Relaxed structures from a DFT study of ZnMe2 adsorbed on amorphous SiO2 with 4.1 OH per nm²

They can include metastable forms and reference structures, such as a clean host or a free molecule. Learned potentials proposed many of the starting structures, and made any amorphous part.

A slab (C2H18O60Si29Zn), relaxed in r2SCAN+rVV10 with the first 34 atoms held:
110
Lattice="12.0481 0 0 -0.1842 12.0409 0 0 0 32" pbc="T T F"
H 6.495 8.504 5
H 1.397 2.37 5.221
H 5.891 4.253 5.189
H 11.44 11.547 5.236
O 0.269 11.591 5.618
O 0.771 2.226 5.933
O 8.161 3.645 6.092
H 10.633 4.226 6.212
Si 6.606 3.958 6.436
Si 6.571 8.685 6.449
Si 0.771 0.764 6.654
O 7.192 10.182 6.744
H 2.94 4.14 6.884
Si 9.444 3.98 7.027
O 5.941 2.668 7.147
O 7.549 7.546 7.092
O 5.076 8.57 7.086
O 2.237 0.405 7.21
O 6.488 5.182 7.481
O 9.145 0.083 7.704
O 11.695 0.874 7.784
O 9.067 5.368 7.81
O 3.884 10.753 7.875
O 9.703 2.679 7.951
Si 7.654 6.183 7.968
Si 7.948 10.878 8
Si 3.326 0.06 8.346
Si 10.2 1.178 8.301
Si 4.285 9.267 8.312
O 8.806 9.659 8.647
O 2.967 8.441 8.835
O 6.863 11.426 9.101
O 5.329 9.28 9.562
O 2.308 11.819 9.685
Si 3.018 4.292 8.327
O 3.011 5.888 8.454
O 4.47 1.166 8.661
Si 5.369 2.514 8.67
O 4.384 3.745 8.991
O 1.806 3.586 9.147
O 7.322 6.417 9.536
Si 2.853 7.018 9.565
O 6.529 2.626 9.812
O 10.359 1.095 9.902
Si 9.197 9.471 10.215
O 1.402 6.783 10.261
O 10.683 9.997 10.5
O 11.732 3.274 10.56
O 4.133 7.025 10.57
Si 1.298 3.303 10.658
O 9.003 7.956 10.711
Si 7.109 11.487 10.706
O 9.045 3.18 10.773
Si 10.451 2.359 10.92
Si 4.963 8.396 10.909
O 7.971 0.86 11.023
Si 7.613 2.431 11.009
Si 7.658 7.079 10.967
Si 2.013 0.276 11.143
O 8.178 10.356 11.101
O 1.957 1.916 11.224
O 0.337 11.782 11.383
O 6.407 7.992 11.489
O 1.705 4.573 11.631
Si 1.175 6.127 11.727
O 5.867 11.324 11.73
O 3.963 9.253 11.842
Si 11.42 10.574 11.817
O 7.948 6.048 12.17
H 4.913 4.708 12.313
O 11.718 6.123 12.34
O 2.769 11.624 12.272
O 10.722 1.829 12.414
O 0.221 9.31 12.367
O 7.141 2.749 12.521
O 1.964 7.172 12.701
O 10.36 11.224 12.877
Si 3.373 10.269 12.954
C 4.677 4.903 13.362
Si 1.169 8.45 13.366
Si 5.953 11.28 13.384
Si 10.3 0.693 13.491
H 4.486 5.974 13.472
H 8.035 10.48 13.612
Si 8.239 6.455 13.731
O 8.734 0.914 13.802
Si 11.204 6.583 13.837
O 9.715 7.162 13.759
O 6.21 0.736 13.948
Si 7.385 1.844 13.877
H 0.768 3.028 13.881
Zn 3.151 3.9 13.924
O 2.283 9.492 13.877
O 7.132 10.27 13.874
O 4.574 10.667 13.935
H 5.553 4.651 13.961
H 7.061 8.352 14.142
O 7.128 7.412 14.368
O 0.163 7.733 14.419
H 1.901 1.833 14.541
C 1.621 2.893 14.556
O 8.345 5.101 14.631
O 11.162 0.856 14.84
H 11.949 1.412 14.836
O 11.133 5.289 14.826
H 11.881 4.692 14.916
H 9.247 4.925 14.945
H 7.553 3.692 15.071
O 7.306 2.753 15.183
H 1.335 3.14 15.583

A slab (C2H18O60Si29Zn), relaxed in r2SCAN+rVV10 with the first 34 atoms held:
110
Lattice="12.0481 0 0 -0.1842 12.0409 0 0 0 32" pbc="T T F"
H 6.495 8.504 5
H 1.397 2.37 5.221
H 5.891 4.253 5.189
H 11.44 11.547 5.236
O 0.269 11.591 5.618
O 0.771 2.226 5.933
O 8.161 3.645 6.092
H 10.633 4.226 6.212
Si 6.606 3.958 6.436
Si 6.571 8.685 6.449
Si 0.771 0.764 6.654
O 7.192 10.182 6.744
H 2.94 4.14 6.884
Si 9.444 3.98 7.027
O 5.941 2.668 7.147
O 7.549 7.546 7.092
O 5.076 8.57 7.086
O 2.237 0.405 7.21
O 6.488 5.182 7.481
O 9.145 0.083 7.704
O 11.695 0.874 7.784
O 9.067 5.368 7.81
O 3.884 10.753 7.875
O 9.703 2.679 7.951
Si 7.654 6.183 7.968
Si 7.948 10.878 8
Si 3.326 0.06 8.346
Si 10.2 1.178 8.301
Si 4.285 9.267 8.312
O 8.806 9.659 8.647
O 2.967 8.441 8.835
O 6.863 11.426 9.101
O 5.329 9.28 9.562
O 2.308 11.819 9.685
Si 3.019 4.292 8.328
O 3.01 5.888 8.456
O 4.47 1.166 8.661
Si 5.37 2.514 8.671
O 4.386 3.746 8.991
O 1.809 3.583 9.148
O 7.321 6.415 9.536
Si 2.852 7.019 9.566
O 6.529 2.623 9.813
O 10.36 1.095 9.902
Si 9.198 9.468 10.214
O 1.401 6.785 10.262
O 10.687 9.989 10.494
O 11.732 3.277 10.557
O 4.133 7.026 10.571
Si 1.298 3.303 10.658
O 9.003 7.954 10.71
Si 7.111 11.487 10.706
O 9.046 3.179 10.772
Si 10.452 2.36 10.919
Si 4.963 8.396 10.909
O 7.974 0.858 11.026
Si 7.615 2.43 11.011
Si 7.657 7.077 10.967
Si 2.011 0.275 11.144
O 8.179 10.355 11.1
O 1.954 1.915 11.227
O 0.336 11.779 11.381
O 6.407 7.992 11.488
O 1.704 4.574 11.63
Si 1.174 6.128 11.728
O 5.869 11.324 11.729
O 3.966 9.253 11.843
Si 11.421 10.568 11.812
O 7.947 6.047 12.171
H 4.896 4.697 12.319
O 11.717 6.125 12.342
O 2.77 11.623 12.271
O 10.727 1.829 12.412
O 0.225 9.308 12.364
O 7.147 2.748 12.524
O 1.965 7.17 12.703
O 10.348 11.213 12.861
Si 3.376 10.271 12.955
C 4.672 4.906 13.368
Si 1.173 8.451 13.367
Si 5.959 11.278 13.383
Si 10.314 0.682 13.48
H 4.513 5.982 13.473
H 8.039 10.464 13.585
Si 8.238 6.457 13.731
O 8.755 0.925 13.811
Si 11.203 6.589 13.838
O 9.713 7.168 13.757
Si 7.398 1.844 13.879
H 0.728 3.098 13.91
Zn 3.12 3.953 13.946
O 2.287 9.492 13.878
O 7.138 10.266 13.868
O 4.578 10.671 13.935
O 6.228 0.732 13.95
H 5.543 4.631 13.964
H 7.06 8.355 14.142
O 7.125 7.413 14.367
O 0.163 7.737 14.42
H 1.837 1.928 14.644
C 1.571 2.99 14.602
O 8.347 5.106 14.633
O 11.233 0.792 14.797
O 11.13 5.299 14.832
H 11.87 1.51 14.872
H 11.887 4.714 14.932
H 9.248 4.935 14.952
H 7.557 3.694 15.071
O 7.314 2.754 15.184
H 1.275 3.286 15.615

A slab (C2H18O60Si29Zn), relaxed in r2SCAN+rVV10 with the first 34 atoms held:
110
Lattice="12.0481 0 0 -0.1842 12.0409 0 0 0 32" pbc="T T F"
H 6.495 8.504 5
H 1.397 2.37 5.221
H 5.891 4.253 5.189
H 11.44 11.547 5.236
O 0.269 11.591 5.618
O 0.771 2.226 5.933
O 8.161 3.645 6.092
H 10.633 4.226 6.212
Si 6.606 3.958 6.436
Si 6.571 8.685 6.449
Si 0.771 0.764 6.654
O 7.192 10.182 6.744
H 2.94 4.14 6.884
Si 9.444 3.98 7.027
O 5.941 2.668 7.147
O 7.549 7.546 7.092
O 5.076 8.57 7.086
O 2.237 0.405 7.21
O 6.488 5.182 7.481
O 9.145 0.083 7.704
O 11.695 0.874 7.784
O 9.067 5.368 7.81
O 3.884 10.753 7.875
O 9.703 2.679 7.951
Si 7.654 6.183 7.968
Si 7.948 10.878 8
Si 3.326 0.06 8.346
Si 10.2 1.178 8.301
Si 4.285 9.267 8.312
O 8.806 9.659 8.647
O 2.967 8.441 8.835
O 6.863 11.426 9.101
O 5.329 9.28 9.562
O 2.308 11.819 9.685
Si 3.015 4.294 8.331
O 2.998 5.891 8.461
O 4.47 1.167 8.66
Si 5.368 2.516 8.672
O 4.388 3.752 8.985
O 1.811 3.591 9.162
O 7.32 6.418 9.536
Si 2.85 7.021 9.573
O 6.526 2.622 9.819
O 10.356 1.091 9.901
Si 9.2 9.47 10.213
O 1.414 6.793 10.298
O 10.688 9.991 10.493
O 11.73 3.274 10.552
O 4.14 7.03 10.566
Si 1.297 3.308 10.674
O 9.003 7.957 10.712
Si 7.111 11.487 10.705
O 9.046 3.179 10.767
Si 10.453 2.359 10.912
Si 4.963 8.4 10.91
O 7.973 0.857 11.027
Si 7.616 2.429 11.011
Si 7.657 7.081 10.963
Si 2.015 0.28 11.143
O 8.184 10.358 11.104
O 1.945 1.912 11.223
O 0.344 11.77 11.377
O 6.409 7.994 11.491
O 1.68 4.568 11.657
O 5.872 11.318 11.73
Si 1.183 6.12 11.76
Si 11.438 10.556 11.806
O 3.97 9.245 11.858
O 7.947 6.049 12.168
O 0.234 9.287 12.346
O 2.779 11.625 12.262
O 10.721 1.819 12.402
H 4.794 5.382 12.355
O 11.716 6.15 12.363
O 7.174 2.737 12.536
O 1.972 7.161 12.744
O 10.386 11.198 12.886
Si 3.372 10.278 12.956
C 4.782 5.034 13.391
Si 1.176 8.452 13.376
Si 5.958 11.27 13.382
Si 10.323 0.678 13.469
H 3.969 4.308 13.483
H 8.017 10.408 13.515
H 5.714 4.493 13.563
Si 8.23 6.457 13.725
O 8.764 0.888 13.816
Si 11.188 6.618 13.847
O 9.691 7.192 13.767
Si 7.417 1.825 13.884
O 2.271 9.515 13.877
O 7.132 10.24 13.86
O 4.575 10.676 13.938
O 6.246 0.716 13.961
H 7.041 8.355 14.153
O 7.086 7.403 14.349
O 0.143 7.77 14.432
O 8.33 5.118 14.641
Zn 4.56 6.476 14.643
O 11.288 0.943 14.741
H 9.234 4.939 14.947
O 11.095 5.334 14.85
H 11.838 4.738 14.965
H 7.556 3.679 15.075
O 7.372 2.728 15.197
H 11.227 0.37 15.506
H 4.492 8.773 15.733
C 4.16 7.769 16.006
H 3.093 7.827 16.239
H 4.683 7.488 16.924
